Relaxed structures from a DFT study of a free-standing (001) film of 4 cation layers cut from monoclinic (P21/c) ZrO2; with 2 × (O replaced by 2 F) on each face per 27 Å² cell

They can include metastable forms, forms that only their symmetry keeps from distorting, and reference structures, such as a clean host or a free molecule. Many lattices were held, and may come from another functional. Learned potentials proposed many of the starting structures, and made any amorphous part.

A film (8 F, 12 O and 8 Zr atoms), relaxed in r2SCAN+rVV10:
28
Lattice="5.1297 0 0 0 5.2336 0 0 0 25.8" pbc="T T F"
F 2.278 0.39 6.983
F 4.204 3.916 7.837
F 4.599 1.382 7.905
Zr 3.024 0.251 8.715
F 1.172 4.593 9.124
Zr 0.08 2.794 9.298
O 1.914 1.921 9.384
O 3.649 4.005 10.254
O 4.177 1.289 10.378
O 0.741 3.292 11.308
Zr 2.583 2.418 11.412
Zr 4.824 5.028 11.819
O 1.515 0.716 11.975
O 3.248 3.872 12.838
O 3.766 1.355 12.965
O 0.369 4.51 13.828
Zr 2.189 0.198 13.984
Zr 4.43 2.808 14.391
O 1.145 1.936 14.494
O 2.838 3.937 15.425
O 3.366 1.221 15.549
O 5.1 3.303 16.42
Zr 1.804 2.431 16.504
F 0.716 0.628 16.67
Zr 3.991 4.976 17.087
F 2.42 3.841 17.899
F 2.808 1.307 17.966
F 4.743 4.841 18.817
